Relaxed structures: I4/m Ti4O5(001) on Pm-3m BaSnO3(100)

2 cells of Ti4O5(001) on 5 of BaSnO3(100), with [1-10] along [012]; the film is strained by −1.1% and −1.1% in the plane and +1.1% along its normal. The learned potential PET-MAD placed the film on the substrate, for up to three pairs of terminations. DFT then relaxed up to 6 Å on each side of the interface, with the rest of the substrate held and the rest of the film rigid, and the same atoms of each slab alone.

The interface (25 Ba, 135 O, 25 Sn and 48 Ti atoms), relaxed in r2SCAN+rVV10:
233
Lattice="4.1233 8.2465 0 -8.2465 4.1233 0 0 0 44.8" pbc="T T F"
O -2.065 2.06 6.686
O -6.188 6.183 6.686
O -2.065 6.183 6.686
O 2.059 6.183 6.686
O -2.065 10.307 6.686
Ba -8.245 4.122 6.81
Ba -4.122 4.122 6.81
Ba 0.001 4.122 6.81
Ba -4.122 8.245 6.81
Ba 0.001 8.245 6.81
Sn -2.063 2.059 8.724
O 0 2.06 8.746
O -6.184 4.122 8.746
O -2.061 4.122 8.746
Sn -6.186 6.183 8.724
O -4.123 6.183 8.746
Sn -2.063 6.183 8.724
O 0 6.183 8.746
Sn 2.061 6.183 8.724
O -6.184 8.245 8.746
O -2.061 8.245 8.746
O 2.062 8.245 8.746
O -4.123 10.307 8.746
Sn -2.063 10.306 8.724
O 0 10.307 8.746
O -2.063 2.062 10.795
Ba -4.126 4.12 10.824
Ba -0.003 4.12 10.824
O -6.186 6.185 10.795
O -2.063 6.185 10.795
O 2.061 6.185 10.795
Ba -4.126 8.244 10.824
Ba -0.002 8.244 10.824
Ba 4.121 8.244 10.824
O -2.063 10.309 10.795
O -4.123 2.062 12.858
Sn -2.062 2.062 12.858
O 0 2.062 12.858
O -6.185 4.123 12.858
O -2.062 4.123 12.858
O 2.062 4.123 12.858
Sn -6.185 6.185 12.858
O -4.123 6.185 12.858
Sn -2.062 6.185 12.858
O 0 6.185 12.858
Sn 2.062 6.185 12.858
O -2.062 8.247 12.858
O 2.062 8.246 12.858
O -4.123 10.308 12.858
Sn -2.062 10.308 12.858
Ba 0 0 14.92
O -2.062 2.062 14.92
Ba -4.123 4.123 14.92
Ba 0 4.123 14.92
O -6.185 6.185 14.92
O -2.062 6.185 14.92
O 2.062 6.185 14.92
Ba -4.123 8.246 14.92
Ba 0 8.246 14.92
O -2.062 10.308 14.92
O -4.123 2.062 16.982
Sn -2.062 2.062 16.982
O 0 2.062 16.982
O -6.185 4.123 16.982
O -2.062 4.123 16.982
O 2.062 4.123 16.982
Sn -6.185 6.185 16.982
O -4.123 6.185 16.982
Sn -2.062 6.185 16.982
O 0 6.185 16.982
Sn 2.062 6.185 16.982
O -2.062 8.247 16.982
O 2.062 8.246 16.982
O -4.123 10.308 16.982
Sn -2.062 10.308 16.982
Ba 0 0 19.043
O -2.062 2.062 19.043
Ba -4.123 4.123 19.043
Ba 0 4.123 19.043
O -6.185 6.185 19.043
O -2.062 6.185 19.043
O 2.062 6.185 19.043
Ba -4.123 8.246 19.043
Ba 0 8.246 19.043
O -2.062 10.308 19.043
Sn -2.063 2.072 21.107
O -0.011 2.051 21.139
O -2.072 4.135 21.14
Sn -6.196 6.182 21.107
Sn -2.051 6.187 21.109
O 0.011 6.193 21.144
Sn 2.065 6.173 21.11
O -6.177 8.234 21.144
Sn -2.061 10.308 21.094
O -6.157 4.12 21.161
O -4.124 6.187 21.226
O -2.085 8.249 21.166
O 2.062 8.246 21.227
O -4.121 10.332 21.162
O -0.001 10.281 21.165
Ba -0.009 0.012 23.159
O -2.055 2.205 23.217
Ba -4.104 4.133 23.156
Ba 0.003 4.126 23.216
O 2.067 6.047 23.225
O -6.328 6.178 23.216
O -1.922 6.182 23.223
Ba -4.14 8.239 23.16
Ba 0.012 8.225 23.158
O -2.068 10.314 23.218
O -4.126 6.178 24.963
O 2.068 8.241 24.968
Sn -2.067 1.982 25.243
Sn -6.112 6.193 25.245
Sn -2.036 10.303 25.216
Sn -2.139 6.193 25.256
Sn 2.053 6.254 25.262
O -2.149 8.261 25.545
O -0.002 10.246 25.522
O 0.015 2.06 25.567
O -6.138 4.111 25.567
O -2.073 4.107 25.584
O 2.049 4.146 25.552
O -0.029 6.173 25.567
O -4.101 10.378 25.57
O -2.099 2.072 27.471
O -6.19 6.146 27.459
O -2.069 6.224 27.521
O 2.087 6.173 27.528
O -2.026 10.31 27.52
Ti -0.053 2.135 27.612
Ti -6.12 4.109 27.632
Ti 2.012 4.061 27.632
Ti -2.024 4.165 27.608
Ti 0.029 6.185 27.637
O -0.083 8.164 27.592
O -4.23 8.331 27.643
Ti -4.072 10.415 27.616
O -4.075 4.032 27.735
O -0.004 4.146 27.662
O -8.174 4.205 27.725
Ti -2.208 8.287 27.659
Ti 0.018 10.164 27.687
Ti -6.136 6.287 29.543
Ti -2.034 1.987 29.566
Ti 1.996 6.271 29.64
Ti -4.046 8.179 29.645
Ti 0.094 8.355 29.593
O -4.116 10.257 29.645
O 0.046 2.03 29.712
O -2.084 4.072 29.668
O -6.241 4.157 29.681
Ti -4.191 4.222 29.741
O 2.099 4.215 29.73
Ti -2.153 6.149 29.662
O -4.148 6.205 29.683
O -0.071 6.231 29.704
O -1.989 8.259 29.721
O 2.074 8.256 29.689
O -4.109 2.162 29.766
Ti 4.063 8.178 29.768
O -2.117 2.17 31.703
Ti -6.151 4.083 31.729
O 0.01 4.17 31.744
Ti -1.99 4.266 31.71
O -6.222 6.139 31.658
O -0.031 8.203 31.689
O -4.19 8.338 31.73
O -2.054 10.356 31.749
Ti -4.064 10.453 31.68
Ti -0.065 2.208 31.823
O -4.082 4.125 31.826
Ti 0.036 6.14 31.752
O 2.1 6.167 31.779
O -2.049 6.314 31.806
Ti -2.134 8.386 31.782
O 0.001 0.136 31.858
Ti 2.006 4.049 31.895
Ti -0.042 10.244 31.891
Ti -6.176 6.377 33.717
Ti 0.009 8.439 33.717
Ti -2.108 2.053 33.775
O -2.028 4.108 33.756
O -6.212 4.281 33.81
O -4.15 6.27 33.821
O -0.027 6.342 33.81
Ti -4.17 8.238 33.775
O 2.035 8.332 33.821
O -4.089 10.293 33.756
O -0.013 2.064 33.89
O -4.181 2.232 33.95
Ti -4.104 4.303 33.895
O 2.004 4.294 33.95
Ti -2.139 6.136 33.945
Ti 2.081 6.365 33.895
O -2.075 8.249 33.89
Ti 4.045 8.197 33.945
O -6.208 6.216 35.806
O -0.023 8.277 35.806
O -0.189 0.221 35.928
O -2.15 2.242 35.894
O -4.204 4.191 35.934
O -0.082 4.249 35.93
Ti -2.103 4.362 35.862
O 1.981 6.253 35.934
O -2.25 6.406 35.928
O -4.211 8.427 35.894
O -2.144 10.434 35.93
Ti -4.164 10.547 35.862
Ti -0.033 2.275 36.035
Ti -6.313 4.175 35.973
Ti -0.128 6.237 35.973
Ti -2.095 8.46 36.035
Ti 1.929 4.114 36.053
Ti -0.133 10.299 36.053
Ti -2.122 2.171 37.847
Ti -6.364 6.456 37.841
Ti -4.184 8.356 37.847
Ti -0.179 8.518 37.841
Ti -0.045 0.051 37.856
Ti -4.343 4.266 37.86
Ti -2.107 6.236 37.856
Ti 1.842 6.328 37.86
O -2.274 4.223 38.006
O -4.335 10.408 38.006
O -0.139 2.104 38.138
O -6.314 4.336 38.093
O -4.222 6.32 38.128
O -0.129 6.398 38.093
O -2.201 8.289 38.138
O 1.963 8.382 38.128
O -4.159 2.292 38.158
O 2.026 4.354 38.158

The strained slab of I4/m Ti4O5(001) alone (60 O and 48 Ti atoms), relaxed in r2SCAN+rVV10:
108
Lattice="4.1233 8.2465 0 -8.2465 4.1233 0 0 0 24" pbc="T T F"
O -0.232 4.252 6.593
O -6.48 6.211 6.637
O -0.296 8.273 6.638
O -2.293 10.437 6.593
O -0.162 0.191 6.713
O -2.357 2.294 6.667
O -4.308 4.142 6.747
O 1.877 6.203 6.747
O -2.224 6.376 6.713
O -4.419 8.479 6.666
Ti -0.334 2.21 6.921
Ti 1.816 4.086 6.912
Ti -6.327 4.244 6.938
Ti -2.285 4.372 6.932
Ti -0.142 6.306 6.938
Ti -2.397 8.395 6.921
Ti -0.244 10.271 6.912
Ti -4.347 10.556 6.933
Ti -2.233 2.092 8.726
Ti -6.341 6.386 8.706
Ti -4.294 8.277 8.726
Ti -0.156 8.447 8.707
Ti -4.353 4.343 8.81
Ti -2.365 6.222 8.82
Ti 1.832 6.405 8.811
Ti 3.82 8.284 8.82
O -0.165 2.14 8.918
O -4.317 2.263 8.914
O -2.239 4.164 8.897
O -6.444 4.276 8.908
O 1.868 4.324 8.913
O -4.357 6.319 8.882
O -0.259 6.338 8.909
O -2.226 8.325 8.918
O 1.828 8.381 8.882
O -4.301 10.348 8.897
O -6.431 6.244 10.848
O -0.247 8.306 10.848
O -2.327 2.261 10.884
O -0.187 4.263 10.95
Ti -2.194 4.358 10.927
O -4.389 8.445 10.884
O -2.249 10.448 10.95
Ti -4.255 10.543 10.927
O -0.197 0.22 10.986
Ti -0.281 2.296 11.024
Ti -6.363 4.183 10.966
O -4.297 4.199 10.963
Ti -0.178 6.244 10.966
O 1.888 6.26 10.963
O -2.259 6.405 10.986
Ti -2.343 8.481 11.024
Ti 1.815 4.143 11.085
Ti -0.247 10.328 11.085
O -2.231 4.193 12.942
Ti -6.379 6.462 12.903
Ti -0.194 8.524 12.903
O -4.293 10.378 12.942
Ti -2.312 2.138 12.96
O -6.416 4.365 12.996
O -4.354 6.355 13.007
O -0.231 6.427 12.996
Ti -4.374 8.323 12.96
O 1.831 8.417 13.007
O -0.217 2.149 13.075
O -4.385 2.317 13.136
Ti -4.308 4.388 13.08
O 1.8 4.378 13.136
Ti -2.343 6.22 13.131
Ti 1.877 6.45 13.08
O -2.279 8.334 13.075
Ti 3.842 8.282 13.131
Ti -2.306 4.447 15.048
O -6.412 6.3 14.992
O -0.227 8.362 14.992
Ti -4.368 10.632 15.048
O -0.393 0.305 15.114
O -2.354 2.326 15.08
O -4.408 4.276 15.12
O -0.286 4.334 15.116
O 1.777 6.338 15.12
O -2.454 6.49 15.114
O -4.415 8.511 15.08
O -2.348 10.519 15.116
Ti -0.237 2.36 15.221
Ti 1.725 4.199 15.239
Ti -6.517 4.26 15.159
Ti -0.332 6.322 15.159
Ti -2.299 8.545 15.221
Ti -0.336 10.384 15.239
Ti -0.249 0.136 17.041
Ti -2.326 2.256 17.032
Ti -4.547 4.351 17.046
Ti -2.311 6.321 17.041
Ti 1.638 6.413 17.046
Ti -6.567 6.541 17.027
Ti -4.388 8.441 17.032
Ti -0.383 8.602 17.027
O -2.477 4.308 17.192
O -4.539 10.493 17.192
O -0.343 2.189 17.324
O -4.362 2.377 17.344
O -6.517 4.421 17.278
O 1.823 4.438 17.344
O -4.426 6.405 17.314
O -0.333 6.482 17.278
O -2.405 8.373 17.324
O 1.759 8.466 17.314

The interface (25 Ba, 135 O, 25 Sn and 48 Ti atoms), relaxed in r2SCAN+rVV10:
233
Lattice="4.1233 8.2465 0 -8.2465 4.1233 0 0 0 44.8" pbc="T T F"
Sn -2.063 2.06 6.641
O -0.001 2.059 6.623
O -6.182 4.122 6.623
O -2.059 4.122 6.623
Sn -6.187 6.184 6.641
O -4.124 6.182 6.623
Sn -2.063 6.184 6.641
O -0.001 6.182 6.623
Sn 2.06 6.184 6.641
O -6.182 8.245 6.623
O -2.059 8.245 6.623
O 2.064 8.245 6.623
O -4.124 10.306 6.623
Sn -2.063 10.307 6.641
O -0.001 10.306 6.623
Ba -4.125 4.12 8.614
Ba -0.002 4.12 8.614
Ba -4.125 8.243 8.614
Ba -0.002 8.243 8.614
Ba 4.122 8.243 8.614
O -2.062 2.061 8.667
O -6.185 6.184 8.667
O -2.062 6.184 8.667
O 2.062 6.184 8.667
O -2.062 10.307 8.667
O -4.123 2.061 10.723
Sn -2.061 2.06 10.729
O 0.001 2.061 10.723
O -6.183 4.122 10.724
O -2.059 4.122 10.724
Sn -6.184 6.183 10.729
O -4.123 6.184 10.723
Sn -2.061 6.183 10.729
O 0.001 6.184 10.723
Sn 2.062 6.183 10.729
O -6.183 8.245 10.724
O -2.059 8.245 10.724
O 2.064 8.245 10.724
O -4.122 10.308 10.723
Sn -2.061 10.306 10.729
Ba 0 0 12.784
O -2.062 2.062 12.784
Ba -4.123 4.123 12.784
Ba 0 4.123 12.784
O -6.185 6.185 12.784
O -2.062 6.185 12.784
O 2.062 6.185 12.784
Ba -4.123 8.246 12.784
Ba 0 8.246 12.784
O -2.062 10.308 12.784
O -4.123 2.062 14.846
Sn -2.062 2.062 14.846
O 0 2.062 14.846
O -6.185 4.123 14.846
O -2.062 4.123 14.846
O 2.062 4.123 14.846
Sn -6.185 6.185 14.846
O -4.123 6.185 14.846
Sn -2.062 6.185 14.846
O 0 6.185 14.846
Sn 2.062 6.185 14.846
O -2.062 8.247 14.846
O 2.062 8.246 14.846
O -4.123 10.308 14.846
Sn -2.062 10.308 14.846
Ba 0 0 16.907
O -2.062 2.062 16.907
Ba -4.123 4.123 16.907
Ba 0 4.123 16.907
O -6.185 6.185 16.907
O -2.062 6.185 16.907
O 2.062 6.185 16.907
Ba -4.123 8.246 16.907
Ba 0 8.246 16.907
O -2.062 10.308 16.907
O -4.123 2.062 18.969
Sn -2.062 2.062 18.969
O 0 2.062 18.969
O -6.185 4.123 18.969
O -2.062 4.123 18.969
O 2.062 4.123 18.969
Sn -6.185 6.185 18.969
O -4.123 6.185 18.969
Sn -2.062 6.185 18.969
O 0 6.185 18.969
Sn 2.062 6.185 18.969
O -2.062 8.247 18.969
O 2.062 8.246 18.969
O -4.123 10.308 18.969
Sn -2.062 10.308 18.969
Ba -8.243 4.127 20.968
Ba -4.125 4.13 20.969
Ba 0.005 4.123 20.973
O -6.184 6.189 21.036
Ba -4.126 8.242 20.971
Ba -0.001 8.244 20.978
O -2.11 2.059 21.063
O -2.005 6.187 21.068
O 2.056 6.237 21.065
O -2.062 10.253 21.061
Sn -2.093 2.061 23.128
O -0.026 2.073 23.129
O -6.193 4.096 23.112
O 2.07 4.151 23.13
Sn -6.18 6.183 23.082
O -4.091 6.178 23.119
Sn -2.024 6.184 23.143
Sn 2.06 6.221 23.134
Sn -2.062 10.275 23.126
O -2.058 4.124 23.297
O 0.021 6.183 23.346
O -2.064 8.227 23.335
O 2.066 8.268 23.334
O -4.125 10.307 23.297
O -0.02 10.314 23.33
Ba 0.121 4.03 25.036
Ba -8.155 4.204 25.017
Ba -4.198 4.191 25.022
Ba -4.184 8.132 25.031
O -6.171 6.181 25.085
Ba -0.022 8.252 25.437
O -2.092 2.093 25.613
O -2.111 6.207 25.608
O 2.053 6.208 25.617
O -2.093 10.353 25.616
Ti -2.14 2.161 27.455
Ti -2.067 6.188 27.493
Ti 2.062 6.261 27.468
Ti -2.178 10.291 27.476
O -2.188 4.168 27.615
O -0.104 2.03 27.672
O -6.223 4.129 27.692
O 1.843 4.216 27.674
O -0.037 6.169 27.738
O -4.152 6.319 27.695
O -2.206 8.261 27.695
O 2.073 8.321 27.745
O -4.168 10.364 27.672
O -4.226 2.208 27.755
Ti -0.182 4.059 27.997
Ti -8.217 4.166 27.997
Ti -4.244 4.326 27.982
Ti -4.366 8.342 27.964
O -2.066 2.053 29.747
Ti -0.013 2.153 29.742
Ti 2.066 4.136 29.735
O 1.95 6.181 29.706
O -2.203 6.253 29.708
Ti -6.22 4.261 29.779
Ti -4.26 6.197 29.791
O -6.263 6.264 29.831
Ti -0.167 6.339 29.843
Ti -1.996 8.345 29.763
O -0.02 8.313 29.825
O -2.049 10.424 29.778
O -0.061 0.047 29.914
O -4.118 4.127 29.907
O -0.035 4.235 29.929
Ti 1.983 8.197 29.909
O -4.103 8.293 29.926
Ti 0.016 10.286 29.851
O -0.101 2.049 31.83
Ti -2.053 6.188 31.8
Ti 2.056 6.375 31.79
O -2.135 8.237 31.824
O -4.27 2.138 31.892
Ti -2.209 2.232 31.864
O -6.231 4.131 31.923
O -2.093 4.212 31.891
Ti -4.104 4.255 31.905
O 1.96 4.26 31.851
O -0.002 6.214 31.948
O -4.143 6.32 31.941
Ti 4.035 8.218 31.926
O -4.202 10.372 31.89
Ti -4.234 8.41 31.997
O 1.961 8.42 32.004
Ti -2.212 10.28 31.983
Ti -0.091 4.083 32.059
Ti -0.056 2.285 33.859
O -4.155 4.139 33.898
Ti 1.949 4.146 33.917
O 2.03 6.201 33.898
Ti -2.118 8.47 33.859
Ti -0.113 10.331 33.917
O -0.093 0.189 33.953
O -2.141 2.096 34.032
Ti -6.232 4.335 34.037
O -6.278 6.301 33.964
O -2.155 6.374 33.953
Ti -0.047 6.396 34.037
O -4.202 8.281 34.032
O -0.093 8.363 33.964
O -0.124 4.325 34.092
Ti -4.267 6.167 34.087
Ti 1.918 8.229 34.087
O -2.185 10.51 34.092
O -0.089 2.124 35.949
O -2.151 8.309 35.949
O -4.277 2.273 36.036
O 1.908 4.334 36.036
Ti -4.23 4.393 36.004
Ti 1.955 6.455 36.004
O -6.332 4.223 36.077
O -2.21 4.28 36.073
Ti -2.256 6.268 36.115
O -0.147 6.284 36.077
O -4.378 6.437 36.07
Ti 3.929 8.33 36.115
O 1.807 8.499 36.07
O -4.271 10.465 36.073
Ti -2.161 2.306 36.177
Ti -0.199 4.146 36.195
Ti -4.222 8.491 36.177
Ti -2.26 10.331 36.195
Ti -4.25 2.202 37.989
Ti -0.245 2.364 37.984
Ti -6.47 4.298 38.002
Ti 1.935 4.264 37.989
Ti -4.234 6.267 37.998
Ti -0.285 6.359 38.002
Ti 1.95 8.329 37.998
Ti -2.306 8.549 37.984
O -4.401 4.254 38.148
O 1.784 6.316 38.148
O -0.195 0.244 38.235
O -2.256 6.429 38.235
O -2.267 2.135 38.281
O -0.101 4.385 38.3
O -6.35 6.351 38.271
O -4.328 8.32 38.281
O -0.165 8.413 38.271
O -2.163 10.57 38.3
